Relaxed structures: P2/c Lu2WO6(001) on Ama2 Sr2GeSe4(100)

2 cells of Lu2WO6(001) on 2 of Sr2GeSe4(100), with [100] along [001]; the film is strained by +1.4% and −0.2% in the plane and −0.4% along its normal. The learned potential PET-MAD placed the film on the substrate, for up to three pairs of terminations. DFT then relaxed up to 6 Å on each side of the interface, with the rest of the substrate held and the rest of the film rigid, and the same atoms of each slab alone.

The interface (8 Ge, 32 Lu, 96 O, 32 Se, 16 Sr and 16 W atoms), relaxed in r2SCAN+rVV10:
200
Lattice="4.2842 6.0814 0 -8.6325 6.0814 0 0 0 56" pbc="T T F"
Sr -8.513 6.021 6.657
Se 1.458 6.851 6.895
Se -5.486 6.53 6.973
Se -2.142 7.583 8.45
Se -2.486 4.255 8.675
Ge -4.462 7.771 8.71
Ge -2.149 1.953 8.825
Se -4.857 10.132 8.789
Se 0.225 1.731 8.902
Sr 0.637 4.69 8.959
Sr -5.51 4.27 9.184
Se -5.17 6.9 10.799
Se 1.234 7.047 10.799
Sr -2.142 6.195 11.27
Sr -4.351 12.145 11.348
Se -0.351 3.495 11.974
Se -2.526 9.577 11.974
Sr -2.434 2.212 13.922
Ge -6.107 4.638 13.922
Ge 0.352 4.638 13.922
Se -3.778 5.083 13.922
Se 2.68 5.083 13.922
Se -7.174 6.765 13.922
Se -0.715 6.765 13.922
Sr -4.608 8.293 13.922
Se -0.351 3.495 15.87
Se -2.526 9.577 15.87
Sr 0.001 0.002 16.496
Sr -2.173 6.083 16.496
Se -5.223 6.927 17.121
Se 1.236 6.927 17.121
Se 0.153 1.604 19.07
Ge -2.209 1.893 19.07
Se -2.574 4.235 19.07
Sr -5.73 4.534 19.07
Sr 0.728 4.534 19.07
Se -2.021 7.685 19.07
Ge -4.383 7.974 19.07
Se -4.748 10.316 19.07
Se -5.223 6.927 21.018
Se 1.236 6.927 21.018
Sr 0.051 0.239 21.829
Se -0.619 3.663 21.893
Sr -2.039 6.513 21.856
Se -2.146 9.511 23.108
Sr -3.113 2.862 23.431
Se -5.749 10.028 23.369
Ge 0.629 4.211 23.806
Se -4.016 6.058 24.195
Se 0.042 6.387 24.408
Ge -5.597 4.517 25.006
Se -0.531 2.657 25.322
Sr -5.273 8.566 25.924
Se -7.108 5.815 26.245
Sr -1.982 5.541 26.36
Se -4.201 3.172 26.5
O -2.815 7.9 26.881
O 2.224 4.53 27.041
O -0.525 4.705 28.095
Lu -0.799 2.012 28.242
O -5.036 7.635 28.236
Lu -5.227 5.046 28.313
W 1.303 4.821 28.492
O 1.654 6.697 28.503
O -3.212 5.869 28.552
W -3.206 7.903 28.611
O 1.048 2.836 28.687
O -2.729 9.732 28.679
O -1.843 2.835 29.814
O -1.729 7.447 29.821
O 2.607 4.424 29.884
Lu -1.845 5.014 30.03
O -6.212 5.846 29.969
Lu -6.24 8.02 30.076
O -0.039 0.958 30.172
O -4.363 4.013 30.195
Lu 0.478 7.744 30.167
Lu -3.844 10.788 30.269
O 0.208 5.544 30.4
O -4.135 8.522 30.413
W -0.795 2.074 31.578
W -5.116 5.109 31.588
O -3.186 5.754 31.638
O 2.007 7.082 31.619
O 1.108 2.726 31.668
O -2.306 10.079 31.672
Lu 1.584 4.883 31.895
Lu -2.71 7.896 31.921
O -1.32 3.796 32.004
O -5.589 6.852 32.067
O -0.498 8.005 32.212
O -4.833 11.085 32.232
O -0.436 1.586 33.336
O -4.752 4.626 33.336
O 0.358 5.772 33.482
O -3.959 8.813 33.482
Lu -2.537 4.692 33.605
Lu -6.853 7.733 33.605
O 2.266 3.774 33.87
O -2.05 6.815 33.87
O -2.935 2.512 33.954
O -7.252 5.553 33.954
W -0.13 7.499 33.963
W -4.446 10.54 33.963
O -1.125 4.107 35.189
O 3.28 5.579 35.242
O -5.442 7.148 35.189
O -1.036 8.62 35.242
Lu -1.394 1.758 35.444
Lu 0.984 4.635 35.437
Lu -5.71 4.799 35.444
Lu -3.332 7.676 35.437
O 0.851 2.156 35.64
O -3.465 5.197 35.64
O 0.773 6.802 35.69
O -3.543 9.842 35.69
O -2.66 2.994 36.91
W -2.064 4.733 36.906
O -6.976 6.035 36.91
W -6.38 7.774 36.906
O 2.236 3.705 37.004
O -2.08 6.746 37.004
Lu -0.249 7.941 37.274
Lu -4.565 10.982 37.274
O -0.264 4.864 37.386
O -4.58 7.905 37.386
O -0.93 0.929 37.542
O -5.246 3.97 37.542
O -2.616 4.871 38.677
O -6.932 7.912 38.677
O 0.999 7.019 38.835
O -3.317 10.059 38.835
Lu 0.986 3.943 38.947
Lu -3.33 6.983 38.947
O 2.812 5.14 39.219
O -1.504 8.18 39.219
W -1.483 1.07 39.314
O -0.887 2.808 39.312
W -5.799 4.11 39.314
O -5.203 5.848 39.312
O -0.039 5.082 40.53
O -4.355 8.123 40.53
O -0.081 0.605 40.58
O -4.397 3.646 40.58
Lu -2.154 4.048 40.776
Lu -6.47 7.089 40.776
Lu -0.248 7.25 40.781
Lu -4.564 10.29 40.781
O 1.772 3.263 40.975
O -2.544 6.303 40.975
O 1.863 7.777 41.026
O -2.453 10.817 41.026
O -0.612 3.29 42.262
W 0.866 4.387 42.255
O 2.784 5.073 42.346
O -4.928 6.331 42.262
W -3.45 7.428 42.255
O -1.532 8.114 42.346
Lu -1.013 1.113 42.613
Lu -5.329 4.153 42.613
O 0.376 6.115 42.731
O -3.94 9.156 42.731
O -3.115 4.224 42.885
O -7.431 7.265 42.885
O 1.252 3.864 43.994
O -3.064 6.905 43.994
O -2.32 1.994 44.161
O -6.637 5.034 44.161
Lu -0.826 7.018 44.356
Lu -5.142 10.058 44.356
W -2.747 3.721 44.616
O -1.271 4.807 44.574
O 3.917 6.155 44.601
W -7.064 6.762 44.616
O -5.587 7.848 44.574
O -0.399 9.196 44.601
O 0.55 6.348 45.882
O -3.766 9.388 45.882
Lu 0.29 4.165 46.048
Lu -4.026 7.206 46.048
O 0.862 1.744 46.089
O -3.454 4.785 46.089
O -1.63 2.939 46.29
O -5.946 5.98 46.29
Lu 2.603 6.833 46.27
Lu -1.713 9.874 46.27
O 2.489 4.412 46.447
O -1.827 7.452 46.447
Lu -2.694 3.704 47.839
O -0.829 5.114 47.762
O 3.905 6.079 47.754
Lu -7.01 6.745 47.839
W -0.48 7.069 47.834
O -5.145 8.155 47.762
O -0.412 9.119 47.754
W -4.796 10.109 47.834
O 1.329 7.433 48.168
O -2.987 10.474 48.168
O -1.318 7.114 49.32
O -5.634 10.154 49.32

The strained slab of P2/c Lu2WO6(001) alone (32 Lu, 96 O and 16 W atoms), relaxed in r2SCAN+rVV10:
144
Lattice="4.2842 6.0814 0 -8.6325 6.0814 0 0 0 35.84" pbc="T T F"
O 1.992 4.757 6.74
O -2.325 7.801 6.74
O -0.602 4.455 7.939
O -4.918 7.495 7.939
Lu -0.839 2.112 8.233
Lu -5.155 5.152 8.233
W 1.213 4.821 8.258
O 1.579 6.768 8.334
W -3.104 7.862 8.258
O -2.737 9.808 8.334
O 1.133 2.776 8.368
O -3.183 5.817 8.369
O 2.585 4.433 9.623
O -1.731 7.473 9.623
O -1.925 2.863 9.756
Lu -1.85 5.049 9.803
O -6.242 5.903 9.756
Lu -6.166 8.089 9.803
O -0.104 1.01 9.958
O -4.42 4.051 9.958
Lu 0.461 7.713 10.025
Lu -3.855 10.753 10.025
O 0.197 5.542 10.191
O -4.119 8.582 10.191
W -0.805 2.087 11.424
O 1.127 2.696 11.448
W -5.122 5.128 11.424
O -3.189 5.736 11.448
O 2.007 7.066 11.469
O -2.309 10.106 11.469
Lu 1.581 4.868 11.691
Lu -2.736 7.909 11.691
O -1.253 3.818 11.875
O -5.569 6.859 11.875
O -0.515 8.026 12.036
O -4.831 11.067 12.036
O -0.433 1.584 13.152
O -4.75 4.625 13.152
O 0.36 5.771 13.298
O -3.956 8.811 13.298
Lu -2.534 4.691 13.421
Lu -6.85 7.732 13.421
O 2.269 3.772 13.686
O -2.047 6.813 13.686
O -2.933 2.511 13.77
O -7.249 5.552 13.77
W -0.127 7.498 13.779
W -4.444 10.539 13.779
O -1.123 4.106 15.005
O -5.439 7.146 15.005
O 3.283 5.578 15.058
O -1.033 8.618 15.058
Lu -1.391 1.757 15.26
Lu 0.987 4.634 15.253
Lu -5.707 4.797 15.26
Lu -3.329 7.675 15.253
O 0.854 2.155 15.456
O -3.462 5.196 15.456
O 0.776 6.8 15.506
O -3.54 9.841 15.506
O -2.657 2.993 16.726
W -2.061 4.731 16.721
O -6.973 6.034 16.726
W -6.377 7.772 16.721
O 2.239 3.704 16.819
O -2.078 6.745 16.819
Lu -0.246 7.939 17.09
Lu -4.562 10.98 17.09
O -0.261 4.863 17.201
O -4.577 7.903 17.201
O -0.927 0.928 17.358
O -5.244 3.969 17.358
O -2.613 4.87 18.493
O -6.929 7.91 18.493
O 1.002 7.018 18.651
O -3.314 10.058 18.651
Lu 0.989 3.941 18.763
Lu -3.327 6.982 18.763
O 2.815 5.138 19.035
O -1.501 8.179 19.035
W -1.48 1.068 19.13
O -0.884 2.806 19.128
W -5.797 4.109 19.13
O -5.2 5.847 19.128
O -0.036 5.08 20.346
O -4.352 8.121 20.346
O -0.078 0.604 20.396
O -4.394 3.645 20.396
Lu -2.152 4.047 20.592
Lu -6.468 7.088 20.592
Lu -0.245 7.248 20.597
Lu -4.561 10.289 20.597
O 1.775 3.261 20.791
O -2.541 6.302 20.791
O 1.866 7.775 20.842
O -2.45 10.816 20.842
O -0.609 3.288 22.078
W 0.868 4.386 22.071
O -4.926 6.329 22.078
W -3.448 7.427 22.071
O 2.787 5.072 22.162
O -1.53 8.113 22.162
Lu -1.01 1.111 22.429
Lu -5.326 4.152 22.429
O 0.379 6.114 22.547
O -3.937 9.155 22.547
O -3.112 4.223 22.701
O -7.428 7.264 22.701
O 1.255 3.863 23.81
O -3.061 6.904 23.81
O -2.318 1.992 23.977
O -6.634 5.033 23.977
Lu -0.823 7.016 24.172
Lu -5.14 10.057 24.172
W -2.745 3.72 24.432
O -1.268 4.806 24.39
O 3.92 6.154 24.416
W -7.061 6.761 24.432
O -5.584 7.846 24.39
O -0.397 9.194 24.416
O 0.553 6.346 25.698
O -3.763 9.387 25.698
O 0.865 1.743 25.904
Lu 0.293 4.164 25.864
O -3.451 4.783 25.904
Lu -4.023 7.205 25.864
O -1.627 2.937 26.106
O -5.944 5.978 26.106
Lu 2.606 6.832 26.086
Lu -1.71 9.872 26.086
O 2.492 4.41 26.263
O -1.824 7.451 26.263
O -0.826 5.112 27.578
O 3.907 6.077 27.57
O -5.143 8.153 27.578
O -0.409 9.118 27.57
Lu -2.691 3.703 27.655
Lu -7.008 6.744 27.655
W -0.477 7.067 27.65
W -4.793 10.108 27.65
O 1.332 7.432 27.984
O -2.985 10.472 27.984
O -1.316 7.112 29.136
O -5.632 10.153 29.136

The interface (8 Ge, 32 Lu, 96 O, 32 Se, 16 Sr and 16 W atoms), relaxed in r2SCAN+rVV10:
200
Lattice="4.2842 6.0814 0 -8.6325 6.0814 0 0 0 56" pbc="T T F"
Sr -8.513 6.021 7.127
Se -5.486 6.53 7.443
Se 1.458 6.851 7.365
Se -2.142 7.583 8.921
Se -2.486 4.255 9.146
Ge -4.462 7.771 9.18
Ge -2.149 1.953 9.295
Se -4.857 10.132 9.26
Se 0.225 1.731 9.373
Sr 0.637 4.69 9.429
Sr -5.51 4.27 9.654
Se -5.17 6.9 11.269
Se 1.234 7.047 11.269
Sr -2.142 6.195 11.74
Sr -4.351 12.145 11.819
Se -0.351 3.495 12.444
Se -2.526 9.577 12.444
Sr -2.434 2.212 14.393
Ge -6.107 4.638 14.393
Ge 0.352 4.638 14.393
Se -3.778 5.083 14.393
Se 2.68 5.083 14.393
Se -7.174 6.765 14.393
Se -0.715 6.765 14.393
Sr -4.608 8.293 14.393
Se -0.351 3.495 16.341
Se -2.526 9.577 16.341
Sr 0.001 0.002 16.966
Sr -2.173 6.083 16.966
Se -5.223 6.927 17.592
Se 1.236 6.927 17.592
Se 0.153 1.604 19.54
Ge -2.209 1.893 19.54
Se -2.574 4.235 19.54
Sr -5.73 4.534 19.54
Sr 0.728 4.534 19.54
Se -2.021 7.685 19.54
Ge -4.383 7.974 19.54
Se -4.748 10.316 19.54
Se -5.223 6.927 21.488
Se 1.236 6.927 21.488
Sr -8.517 6.176 22.196
Sr -2.067 6.173 22.187
Se -2.532 9.622 22.5
Se -0.132 3.521 22.726
Sr -4.941 8.442 24.246
Sr -2.427 2.192 24.346
Ge -6.138 4.596 24.506
Se -3.803 4.989 24.545
Ge 0.481 4.629 24.76
Se -0.641 6.693 24.898
Se 2.74 5.232 24.964
Se -7.191 6.615 24.95
Se -2.647 9.118 26.054
Se -0.302 3.079 26.446
Sr -2.365 5.813 27.181
O -4.378 7.375 28.075
O -2.56 3.679 28.617
O -6.979 6.428 28.641
O 2.733 4.262 28.73
O -1.72 7.428 28.718
O -0.169 5.159 28.829
Lu 1.839 6.037 28.783
Lu -2.61 9.242 28.769
O -5.176 4.507 28.895
O -0.928 1.565 28.972
W -0.834 3.446 29.153
W -5.281 6.35 29.192
O 0.773 7.496 30.294
O -3.583 10.497 30.318
O 0.617 3.003 30.408
O -3.694 6.018 30.398
Lu -3.841 3.618 30.506
Lu -8.199 6.683 30.489
Lu -1.396 6.565 30.57
Lu -5.785 9.641 30.642
O -5.932 7.279 30.747
O -1.651 4.098 30.813
O 2.584 5.745 30.837
O -1.727 8.775 30.878
O 0.167 5.754 32.036
O -0.799 1.504 32.148
O -5.107 4.561 32.135
W 1.599 6.923 32.052
O -4.165 8.799 32.067
W -2.709 9.943 32.056
Lu -0.26 3.603 32.432
Lu -4.546 6.647 32.412
O -3.255 2.567 32.479
O -7.546 5.621 32.451
O 1.915 3.728 32.712
O -2.374 6.734 32.694
O 1.949 6.418 33.818
O -2.367 9.459 33.818
O -1.541 4.523 33.964
O -5.858 7.564 33.964
Lu -0.12 0.403 34.087
Lu -4.436 3.444 34.087
O 0.367 2.525 34.352
O -3.949 5.566 34.352
W -2.029 6.251 34.445
O -0.55 7.345 34.436
W -6.345 9.291 34.445
O -4.867 10.386 34.436
O -3.025 2.858 35.671
O 1.381 4.33 35.724
O -7.341 5.899 35.671
O -2.935 7.371 35.724
Lu -0.915 3.387 35.919
Lu -5.231 6.427 35.919
Lu 0.991 6.591 35.926
Lu -3.325 9.631 35.926
O -1.048 0.908 36.122
O -5.364 3.948 36.122
O -1.126 5.553 36.172
O -5.442 8.594 36.172
W -3.963 3.484 37.388
W -8.279 6.525 37.388
O -0.275 7.827 37.392
O -4.591 10.868 37.392
O 0.337 2.457 37.486
O -3.979 5.497 37.486
Lu 2.168 3.651 37.756
Lu -2.148 6.692 37.756
O -2.163 3.615 37.868
O -6.479 6.656 37.868
O 1.455 5.762 38.024
O -2.861 8.803 38.024
O -0.198 0.582 39.159
O -4.515 3.622 39.159
O -0.9 5.77 39.317
O -5.216 8.811 39.317
Lu -0.913 2.694 39.429
Lu -5.229 5.734 39.429
O 0.913 3.891 39.702
O -3.403 6.932 39.702
W 0.902 5.902 39.796
O 1.498 7.641 39.794
W -3.414 8.943 39.796
O -2.818 10.681 39.794
O -1.938 3.833 41.012
O -6.254 6.874 41.012
O 2.304 5.438 41.062
O -2.012 8.479 41.062
Lu -2.147 6.001 41.263
Lu 0.231 8.881 41.258
Lu -6.463 9.042 41.263
Lu -4.085 11.921 41.258
O -0.127 2.014 41.457
O -4.443 5.054 41.457
O -0.036 6.528 41.508
O -4.352 9.569 41.508
O -2.511 2.041 42.744
W -1.033 3.139 42.737
O -6.827 5.082 42.744
W -5.349 6.179 42.737
O 0.885 3.825 42.828
O -3.431 6.865 42.828
Lu 1.372 5.945 43.095
Lu -2.944 8.986 43.095
O -1.523 4.867 43.213
O -5.839 7.907 43.213
O 3.587 6.016 43.367
O -0.73 9.057 43.367
O -0.684 2.633 44.475
O -5.001 5.674 44.475
O 0.172 6.815 44.737
O -4.145 9.856 44.737
Lu 1.491 2.751 44.775
Lu -2.826 5.792 44.775
O -3.21 3.617 45.146
O 2.059 4.85 45.073
O -7.526 6.657 45.146
O -2.258 7.891 45.073
W -0.365 8.553 45.125
W -4.681 11.593 45.125
O -1.431 5.213 46.444
O 2.986 6.684 46.364
O -5.747 8.254 46.444
O -1.33 9.724 46.364
Lu -1.62 2.784 46.669
Lu -5.936 5.824 46.669
O 0.619 3.381 46.79
Lu 0.812 5.762 46.775
O -3.697 6.422 46.79
Lu -3.505 8.802 46.775
O 0.438 7.991 46.9
O -3.878 11.032 46.9
W -2.17 5.985 48.023
W -6.486 9.026 48.023
O 2.098 4.801 48.394
Lu 3.759 6.325 48.418
O -2.218 7.842 48.394
Lu -0.557 9.366 48.418
O -1.577 1.942 48.546
O -5.893 4.983 48.546
O -0.502 5.899 48.656
O -4.819 8.94 48.656
O -3.031 4.646 48.817
O -7.347 7.686 48.817

The strained slab of P2/c Lu2WO6(001) alone (32 Lu, 96 O and 16 W atoms), relaxed in r2SCAN+rVV10:
144
Lattice="4.2842 6.0814 0 -8.6325 6.0814 0 0 0 33.6" pbc="T T F"
O -0.012 4.799 6.69
O -4.328 7.84 6.69
O -2.525 3.523 6.809
O -6.841 6.563 6.809
O 2.819 4.423 6.901
O -1.497 7.463 6.901
Lu 1.815 6.122 7.024
Lu -2.501 9.163 7.024
O -0.82 1.557 7.091
O -5.136 4.598 7.091
W -0.86 3.423 7.445
W -5.176 6.464 7.446
O 0.8 7.491 8.515
O -3.516 10.531 8.515
O 0.679 2.976 8.659
Lu -3.841 3.637 8.659
O -3.637 6.017 8.659
Lu -8.158 6.678 8.659
Lu -1.41 6.617 8.761
Lu -5.727 9.657 8.76
O -1.605 4.161 9.023
O -5.921 7.202 9.023
O 2.598 5.75 9.052
O -1.718 8.791 9.052
O 0.188 5.764 10.241
O -4.128 8.805 10.241
O -0.776 1.515 10.342
O -5.092 4.556 10.342
W 1.626 6.931 10.277
W -2.69 9.972 10.277
O -3.229 2.582 10.674
Lu -0.189 3.608 10.652
O -7.546 5.622 10.674
Lu -4.506 6.649 10.652
O 1.976 3.731 10.924
O -2.341 6.772 10.924
O 1.984 6.426 12.034
O -2.332 9.467 12.034
O -1.506 4.531 12.18
O -5.823 7.572 12.18
Lu -0.085 0.411 12.303
Lu -4.401 3.452 12.303
O 0.402 2.533 12.568
O -3.914 5.574 12.568
W -1.994 6.259 12.661
O -0.515 7.353 12.652
W -6.31 9.299 12.661
O -4.832 10.394 12.652
O -2.99 2.866 13.886
O 1.416 4.338 13.94
O -7.306 5.907 13.886
O -2.9 7.379 13.94
Lu -0.88 3.395 14.135
Lu -5.196 6.436 14.135
Lu 1.026 6.599 14.142
Lu -3.29 9.639 14.142
O -1.013 0.916 14.338
O -5.329 3.956 14.338
O -1.091 5.561 14.388
O -5.407 8.602 14.388
W -3.928 3.492 15.603
W -8.244 6.533 15.603
O -0.24 7.835 15.608
O -4.556 10.876 15.608
O 0.372 2.465 15.701
O -3.944 5.505 15.701
Lu 2.203 3.66 15.972
Lu -2.113 6.7 15.972
O -2.128 3.623 16.083
O -6.444 6.664 16.083
O 1.49 5.77 16.239
O -2.826 8.811 16.239
O -0.163 0.59 17.375
O -4.48 3.63 17.375
O -0.865 5.778 17.533
O -5.181 8.819 17.533
Lu -0.878 2.702 17.645
Lu -5.194 5.743 17.645
O 0.948 3.899 17.917
O -3.368 6.94 17.917
W 0.937 5.91 18.012
O 1.533 7.649 18.01
W -3.379 8.951 18.012
O -2.783 10.689 18.01
O -1.903 3.841 19.228
O -6.219 6.882 19.228
O 2.339 5.446 19.277
O -1.977 8.487 19.277
Lu -2.112 6.009 19.479
Lu 0.266 8.889 19.474
Lu -6.428 9.05 19.479
Lu -4.05 11.93 19.474
O -0.092 2.022 19.673
O -4.408 5.062 19.673
O 0 6.536 19.724
O -4.317 9.577 19.724
O -2.476 2.049 20.96
W -0.998 3.147 20.953
O 0.92 3.833 21.044
O -6.792 5.09 20.96
W -5.314 6.188 20.953
O -3.396 6.873 21.044
Lu 1.407 5.953 21.311
Lu -2.909 8.994 21.311
O -1.488 4.875 21.429
O -5.804 7.915 21.429
O 3.622 6.024 21.583
O -0.695 9.065 21.583
O -0.649 2.641 22.691
O -4.966 5.682 22.691
Lu 1.526 2.759 22.99
Lu -2.791 5.8 22.99
O 0.207 6.824 22.952
O -4.11 9.864 22.952
O 2.094 4.858 23.289
O -2.223 7.899 23.289
W -0.329 8.561 23.341
W -4.646 11.601 23.341
O -3.175 3.625 23.362
O -7.491 6.666 23.362
O 3.021 6.692 24.58
O -1.295 9.732 24.58
O -1.396 5.221 24.66
O -5.712 8.262 24.66
Lu -1.585 2.792 24.885
Lu -5.901 5.832 24.885
O 0.654 3.389 25.006
Lu 0.847 5.77 24.991
O -3.662 6.43 25.006
Lu -3.469 8.81 24.991
O 0.473 7.999 25.116
O -3.843 11.04 25.116
W -2.135 5.994 26.239
W -6.451 9.034 26.239
O 2.133 4.809 26.61
Lu 3.794 6.333 26.634
O -2.183 7.85 26.61
Lu -0.522 9.374 26.634
O -1.542 1.95 26.762
O -5.858 4.991 26.762
O -0.467 5.907 26.872
O -4.783 8.948 26.872
O -2.996 4.654 27.033
O -7.312 7.695 27.033
